Relaxed structures: P63/mmc Ta3AlC2(0001) on F-43m LiZnP(110)

11 cells of Ta3AlC2(0001) on 4 of LiZnP(110), with [5-4-10] along [1-10]; the film is strained by +3.9% and −2.6% in the plane and −0.4% along its normal. The learned potential PET-MAD placed the film on the substrate, for up to three pairs of terminations. DFT then relaxed up to 6 Å on each side of the interface, with the rest of the substrate held and the rest of the film rigid, and the same atoms of each slab alone.

The interface (22 Al, 44 C, 44 Li, 44 P, 66 Ta and 44 Zn atoms), relaxed in r2SCAN+rVV10:
264
Lattice="8.0461 0 0 0 11.3789 0 0 0 53.76" pbc="T T F"
Li 0.002 5.625 7.206
Li 4.025 5.625 7.206
Li 0.002 11.315 7.206
Li 4.025 11.315 7.206
P 2.013 1.413 7.397
P 6.036 1.413 7.397
P 2.013 7.103 7.397
P 6.036 7.103 7.397
Zn 0 2.505 7.839
Zn 4.023 2.505 7.839
Zn 0 8.194 7.839
Zn 4.023 8.194 7.839
Zn 2.013 0.046 9.393
Zn 6.036 0.046 9.393
P 0.001 4.304 9.392
P 4.024 4.304 9.392
Zn 2.013 5.736 9.393
Zn 6.036 5.736 9.393
P 0.001 9.994 9.392
P 4.024 9.994 9.392
Li 2.012 2.892 9.495
Li 6.035 2.892 9.495
Li 2.012 8.582 9.495
Li 6.035 8.582 9.495
P 2.012 1.417 11.449
P 6.035 1.417 11.449
Zn 0 2.832 11.443
Zn 4.023 2.832 11.443
Li 0.002 5.682 11.433
Li 4.025 5.682 11.433
P 2.012 7.106 11.449
P 6.035 7.106 11.449
Zn 0 8.521 11.443
Zn 4.023 8.521 11.443
Li 0.002 11.372 11.433
Li 4.025 11.372 11.433
Zn 2.011 0 13.438
Zn 6.035 0 13.438
Li 2.011 2.845 13.438
Li 6.035 2.845 13.438
P 0 4.267 13.438
P 4.023 4.267 13.438
Zn 2.011 5.689 13.438
Zn 6.035 5.689 13.438
Li 2.011 8.534 13.438
Li 6.035 8.534 13.438
P 0 9.957 13.438
P 4.023 9.957 13.438
Li 0 0 15.45
Li 4.023 0 15.45
P 2.011 1.422 15.45
P 6.035 1.422 15.45
Zn 0 2.845 15.45
Zn 4.023 2.845 15.45
Li 0 5.689 15.45
Li 4.023 5.689 15.45
P 2.011 7.112 15.45
P 6.035 7.112 15.45
Zn 0 8.534 15.45
Zn 4.023 8.534 15.45
Zn 2.011 0 17.461
Zn 6.035 0 17.461
Li 2.011 2.845 17.461
Li 6.035 2.845 17.461
P 0 4.267 17.461
P 4.023 4.267 17.461
Zn 2.011 5.689 17.461
Zn 6.035 5.689 17.461
Li 2.011 8.534 17.461
Li 6.035 8.534 17.461
P 0 9.957 17.461
P 4.023 9.957 17.461
Li 0 0 19.473
Li 4.023 0 19.473
P 2.011 1.422 19.473
P 6.035 1.422 19.473
Zn 0 2.845 19.473
Zn 4.023 2.845 19.473
Li 0 5.689 19.473
Li 4.023 5.689 19.473
P 2.011 7.112 19.473
P 6.035 7.112 19.473
Zn 0 8.534 19.473
Zn 4.023 8.534 19.473
Zn 2.011 0 21.484
Zn 6.035 0 21.484
Li 2.011 2.845 21.484
Li 6.035 2.845 21.484
P 0 4.267 21.484
P 4.023 4.267 21.484
Zn 2.011 5.689 21.484
Zn 6.035 5.689 21.484
Li 2.011 8.534 21.484
Li 6.035 8.534 21.484
P 0 9.957 21.484
P 4.023 9.957 21.484
Li 4.074 0.073 23.439
P 1.983 1.406 23.466
P 6.049 1.484 23.502
Zn 4.042 2.816 23.493
Zn 8.039 2.83 23.487
Li 4.077 5.701 23.46
Li 8.023 5.704 23.472
P 2.024 7.158 23.506
Zn 8.019 8.532 23.502
Zn 4.027 8.583 23.506
Li 7.968 11.376 23.462
P 6.031 7.112 23.559
Zn 2.051 5.419 25.102
Zn 1.933 11.278 25.34
P 4.032 4.216 25.439
Zn 6.13 0.141 25.498
P 0.08 4.23 25.465
Zn 6.054 5.518 25.495
P 7.93 9.906 25.484
P 4.026 10.135 25.456
Li 2.039 2.645 25.583
Li 5.847 8.453 25.599
Li 2.012 8.552 25.626
Li 4.07 0.781 27.134
Li 6.274 3.22 27.089
Li 0.211 6.303 27.286
Li 3.685 6.504 27.397
Li 0.386 11.091 27.476
Zn 0.766 3.74 27.708
Zn 3.715 3.726 27.713
Zn 7.237 8.985 27.732
Zn 4.224 9.57 27.708
P 1.922 1.429 27.847
P 6.265 0.864 27.898
P 6.013 5.754 27.941
P 1.927 8.033 27.988
Ta 0.003 1.194 29.743
Ta 2.906 0.182 29.841
Ta 5.172 2.177 29.814
Ta 7.319 4.355 29.822
Ta 6.581 7.353 29.84
Ta 5.903 10.51 29.76
Ta 2.239 3.209 29.85
Ta 4.458 5.266 29.869
Ta 1.528 6.331 29.868
Ta 3.637 8.388 29.92
Ta 0.801 9.377 29.88
C 4.683 0.476 31.056
C 1.755 1.506 31.097
C 6.867 2.549 31.052
C 3.952 3.558 31.12
C 1.02 4.585 31.09
C 6.136 5.656 31.136
C 3.211 6.661 31.119
C 0.302 7.694 31.089
C 5.421 8.752 31.075
C 2.496 9.775 31.102
C 7.603 10.84 31.054
Ta 6.415 0.8 32.384
Ta 3.493 1.839 32.416
Ta 0.553 2.871 32.366
Ta 5.681 3.917 32.399
Ta 2.747 4.945 32.403
Ta 7.876 5.986 32.388
Ta 4.944 7.019 32.403
Ta 7.141 9.086 32.377
Ta 4.223 10.119 32.368
Ta 1.289 11.15 32.381
Ta 2.013 8.048 32.45
C 3.014 0.107 33.709
C 0.09 1.142 33.704
C 5.218 2.179 33.705
C 2.278 3.211 33.705
C 7.409 4.252 33.706
C 4.48 5.286 33.714
C 1.551 6.318 33.716
C 6.676 7.364 33.705
C 3.751 8.4 33.71
C 0.817 9.428 33.709
C 5.946 10.462 33.697
Ta 4.742 0.455 34.967
Ta 1.817 1.489 34.967
Ta 6.937 2.524 34.967
Ta 4.011 3.558 34.967
Ta 1.085 4.593 34.967
Ta 6.205 5.627 34.967
Ta 3.279 6.662 34.967
Ta 0.354 7.696 34.967
Ta 5.474 8.73 34.967
Ta 2.548 9.765 34.967
Ta 7.668 10.799 34.967
Al 6.479 0.786 37.177
Al 3.553 1.82 37.177
Al 0.627 2.855 37.177
Al 5.747 3.889 37.177
Al 2.821 4.924 37.177
Al 7.942 5.958 37.177
Al 5.016 6.992 37.177
Al 2.09 8.027 37.177
Al 7.21 9.061 37.177
Al 4.284 10.096 37.177
Al 1.359 11.13 37.177
Ta 4.744 0.453 39.389
Ta 1.818 1.488 39.389
Ta 6.938 2.522 39.389
Ta 4.013 3.557 39.389
Ta 1.087 4.591 39.389
Ta 6.207 5.625 39.389
Ta 3.281 6.66 39.389
Ta 0.355 7.694 39.389
Ta 5.475 8.729 39.389
Ta 2.55 9.763 39.389
Ta 7.67 10.798 39.389
C 3.008 0.116 40.643
C 0.082 1.15 40.643
C 5.203 2.185 40.643
C 2.277 3.219 40.643
C 7.397 4.254 40.643
C 4.471 5.288 40.643
C 1.545 6.322 40.643
C 6.665 7.357 40.643
C 3.74 8.391 40.643
C 0.814 9.426 40.643
C 5.934 10.46 40.643
Ta 6.403 0.811 41.947
Ta 3.477 1.845 41.947
Ta 0.551 2.88 41.947
Ta 5.671 3.914 41.947
Ta 2.746 4.949 41.947
Ta 7.866 5.983 41.947
Ta 4.94 7.017 41.947
Ta 2.014 8.052 41.947
Ta 7.135 9.086 41.947
Ta 4.209 10.121 41.947
Ta 1.283 11.155 41.947
C 4.678 0.469 43.251
C 1.752 1.504 43.251
C 6.872 2.538 43.251
C 3.946 3.573 43.251
C 1.02 4.607 43.251
C 6.141 5.642 43.251
C 3.215 6.676 43.251
C 0.289 7.71 43.251
C 5.409 8.745 43.251
C 2.483 9.779 43.251
C 7.604 10.814 43.251
Ta 2.945 0.135 44.483
Ta 0.019 1.169 44.483
Ta 5.139 2.204 44.483
Ta 2.213 3.238 44.483
Ta 7.333 4.272 44.483
Ta 4.407 5.307 44.483
Ta 1.482 6.341 44.483
Ta 6.602 7.376 44.483
Ta 3.676 8.41 44.483
Ta 0.75 9.445 44.483
Ta 5.87 10.479 44.483
Al 6.342 0.832 46.667
Al 3.416 1.866 46.667
Al 0.49 2.901 46.667
Al 5.611 3.935 46.667
Al 2.685 4.969 46.667
Al 7.805 6.004 46.667
Al 4.879 7.038 46.667
Al 1.953 8.073 46.667
Al 7.073 9.107 46.667
Al 4.148 10.142 46.667
Al 1.222 11.176 46.667

The strained slab of P63/mmc Ta3AlC2(0001) alone (22 Al, 44 C and 66 Ta atoms), relaxed in r2SCAN+rVV10:
132
Lattice="8.0461 0 0 0 11.3789 0 0 0 30.24" pbc="T T F"
Ta 2.936 0.191 6.735
Ta 0.01 1.225 6.734
Ta 5.13 2.259 6.735
Ta 2.204 3.294 6.735
Ta 7.324 4.328 6.735
Ta 4.399 5.363 6.735
Ta 1.473 6.397 6.735
Ta 6.593 7.432 6.735
Ta 3.667 8.466 6.734
Ta 0.741 9.501 6.735
Ta 5.862 10.535 6.735
C 4.673 0.525 7.919
C 1.748 1.559 7.918
C 6.868 2.594 7.918
C 3.942 3.628 7.919
C 1.016 4.663 7.918
C 6.136 5.697 7.919
C 3.211 6.732 7.918
C 0.285 7.766 7.919
C 5.405 8.8 7.918
C 2.479 9.835 7.919
C 7.599 10.869 7.918
Ta 6.4 0.867 9.232
Ta 3.474 1.901 9.232
Ta 0.548 2.936 9.232
Ta 5.668 3.97 9.232
Ta 2.742 5.005 9.232
Ta 7.863 6.039 9.232
Ta 4.936 7.074 9.232
Ta 2.011 8.108 9.232
Ta 7.131 9.143 9.232
Ta 4.206 10.177 9.232
Ta 1.279 11.211 9.232
C 3.014 0.167 10.564
C 0.089 1.202 10.564
C 5.209 2.236 10.564
C 2.283 3.271 10.564
C 7.403 4.305 10.564
C 4.477 5.339 10.564
C 1.552 6.374 10.564
C 6.672 7.408 10.564
C 3.746 8.443 10.564
C 0.82 9.477 10.564
C 5.94 10.512 10.564
Ta 4.762 0.493 11.815
Ta 1.836 1.528 11.815
Ta 6.956 2.562 11.815
Ta 4.031 3.597 11.815
Ta 1.105 4.631 11.815
Ta 6.225 5.665 11.815
Ta 3.299 6.7 11.815
Ta 0.373 7.734 11.815
Ta 5.494 8.769 11.815
Ta 2.568 9.803 11.815
Ta 7.688 10.838 11.815
Al 6.498 0.824 14.026
Al 3.573 1.859 14.026
Al 0.647 2.893 14.026
Al 5.767 3.928 14.026
Al 2.841 4.962 14.026
Al 7.961 5.996 14.026
Al 5.035 7.031 14.026
Al 2.11 8.065 14.026
Al 7.23 9.1 14.026
Al 4.304 10.134 14.026
Al 1.378 11.169 14.026
Ta 4.764 0.492 16.238
Ta 1.838 1.526 16.238
Ta 6.958 2.561 16.238
Ta 4.032 3.595 16.238
Ta 1.106 4.629 16.238
Ta 6.226 5.664 16.238
Ta 3.301 6.698 16.238
Ta 0.375 7.733 16.238
Ta 5.495 8.767 16.238
Ta 2.569 9.802 16.238
Ta 7.689 10.836 16.238
C 3.028 0.154 17.492
C 0.102 1.189 17.492
C 5.222 2.223 17.492
C 2.296 3.258 17.492
C 7.417 4.292 17.492
C 4.491 5.327 17.492
C 1.565 6.361 17.492
C 6.685 7.395 17.492
C 3.759 8.43 17.492
C 0.834 9.464 17.492
C 5.954 10.499 17.492
Ta 6.423 0.849 18.796
Ta 3.497 1.883 18.796
Ta 0.571 2.918 18.796
Ta 5.691 3.952 18.796
Ta 2.765 4.987 18.796
Ta 7.886 6.021 18.796
Ta 4.96 7.056 18.796
Ta 2.034 8.09 18.796
Ta 7.154 9.125 18.796
Ta 4.228 10.159 18.796
Ta 1.302 11.194 18.796
C 4.697 0.508 20.1
C 1.772 1.542 20.1
C 6.892 2.577 20.1
C 3.966 3.611 20.1
C 1.04 4.646 20.1
C 6.16 5.68 20.1
C 3.235 6.715 20.1
C 0.309 7.749 20.1
C 5.429 8.783 20.1
C 2.503 9.818 20.1
C 7.623 10.852 20.1
Ta 2.964 0.173 21.332
Ta 0.038 1.208 21.332
Ta 5.159 2.242 21.332
Ta 2.233 3.276 21.332
Ta 7.353 4.311 21.332
Ta 4.427 5.345 21.332
Ta 1.501 6.38 21.332
Ta 6.622 7.414 21.332
Ta 3.696 8.449 21.332
Ta 0.77 9.483 21.332
Ta 5.89 10.517 21.332
Al 6.362 0.87 23.516
Al 3.436 1.904 23.516
Al 0.51 2.939 23.516
Al 5.63 3.973 23.516
Al 2.704 5.008 23.516
Al 7.825 6.042 23.516
Al 4.899 7.077 23.516
Al 1.973 8.111 23.516
Al 7.093 9.146 23.516
Al 4.167 10.18 23.516
Al 1.242 11.214 23.516
